Relaxed structures from a DFT study of these cases:
- the reaction O-H* + HfCl4 → O-HfCl3* + HCl on amorphous Al2O3 with 7.2 OH per nm²
- the reaction HfCl4 → HfCl3* + Cl* on amorphous Al2O3 with 7.2 OH per nm²
- HfCl4 adsorbed on amorphous Al2O3 with 7.2 OH per nm²

They can include metastable forms and reference structures, such as a clean host or a free molecule. Learned potentials proposed many of the starting structures, and made any amorphous part.

A slab (Al36Cl3H13HfO61), relaxed in r2SCAN+rVV10 with the first 52 atoms held:
114
Lattice="10.3634 0 0 -0.0736 10.699 0 0 0 30" pbc="T T F"
H 0.559 4.656 6
H 9.607 0.713 6.198
H 5.632 10.403 6.731
O 0.467 5.129 6.828
O 9.748 10.666 6.761
H 9.216 6.821 7.071
O 5.081 10.394 7.52
H 5.85 3.325 7.611
H 1.074 0.032 7.696
O 8.667 6.339 7.703
O 9.895 2.857 7.856
O 7.309 9.059 7.923
O 7.394 1.112 8.008
O 5.21 2.731 8.013
O 2.407 3.369 8.13
Al 9.449 4.684 8.081
Al 1.776 5.05 8.104
O 2.843 6.349 8.106
Al 8.641 10.293 8.097
O 1.708 0.529 8.281
Al 1.059 2.227 8.485
Al 5.694 1.061 8.626
O 7.882 4.029 8.639
O 9.609 8.793 8.656
Al 8.473 2.212 8.85
Al 5.698 9.097 8.78
Al 8.071 7.672 8.858
O 3.776 9.044 9.201
Al 3.864 3.176 9.336
O 0.419 4.942 9.326
O 9.387 0.712 9.424
Al 3.141 7.388 9.432
O 4.031 1.361 9.509
O 6.329 7.542 9.528
Al 2.936 10.63 9.5
O 5.972 10.427 9.972
Al 6.879 4.149 10.114
O 0.801 2.328 10.245
O 5.134 4.168 10.174
Al 10.305 8.272 10.16
O 1.593 7.613 10.329
O 9.011 7.104 10.36
O 7.605 2.534 10.503
O 2.728 4.054 10.619
Al 0.226 0.58 10.739
O 4.096 6.629 10.674
Al 0.954 4.024 10.782
O 1.936 10.629 10.955
O 7.274 5.504 11.122
Al 5.875 6.843 11.183
O 9.971 9.604 11.252
Al 4.009 4.947 11.604
Al 5.893 10.127 11.644
Al 8.889 5.955 11.722
O 10.028 4.535 11.924
Al 8.039 1.812 12.083
Al 1.99 7.242 12.075
O 9.742 1.297 12.209
O 6.381 8.456 12.204
O 4.392 10.548 12.497
O 6.876 0.587 12.57
O 2.476 5.629 12.601
O 5.231 5.977 12.607
O 0.253 7.379 12.627
Al 2.558 10.376 12.676
O 4.54 3.559 12.75
Al 10.112 9.095 12.9
O 2.742 8.519 13.036
O 2.303 1.424 13.313
O 7.738 3.099 13.263
O 8.575 5.896 13.536
O 0.9 10.208 13.511
Al 0.397 1.185 13.714
Al 3.541 2.53 13.754
Al 6.053 3.327 13.765
Al 9.596 4.3 13.75
Al 7.084 8.493 13.886
Al 5.371 0.217 14.049
O 8.834 8.566 13.965
O 0.127 2.845 14.346
Al 5.15 6.151 14.308
Al 2.239 5.405 14.367
Al 9.923 6.988 14.433
O 5.095 1.908 14.475
O 0.507 5.428 14.495
H 1.673 3.32 14.829
O 2.603 3.69 14.754
O 6.04 4.704 14.843
O 6.494 7.158 14.844
O 6.655 9.989 14.776
O 3.518 6.571 14.852
Al 2.85 8.333 14.915
O 3.916 9.981 14.887
O 9.486 0.754 15.006
O 0.993 7.986 15.096
Al 7.552 5.676 15.31
O 8.695 4.175 15.459
Al 9.19 2.426 15.657
Al 8.056 10.583 15.744
H 3.903 10.016 15.865
O 9.042 6.633 15.998
H 0.826 8.293 15.999
O 7.653 1.587 16.277
O 2.98 8.67 16.647
H 7.021 1.922 16.916
H 8.35 8.603 17.019
O 8.484 9.552 17.014
O 10.006 3.011 17.172
Hf 9.686 5.124 17.195
Cl 1.697 5.597 17.26
H 2.876 7.975 17.298
Cl 7.093 5.289 17.59
H 0.037 2.528 17.902
Cl 9.682 5.286 19.548
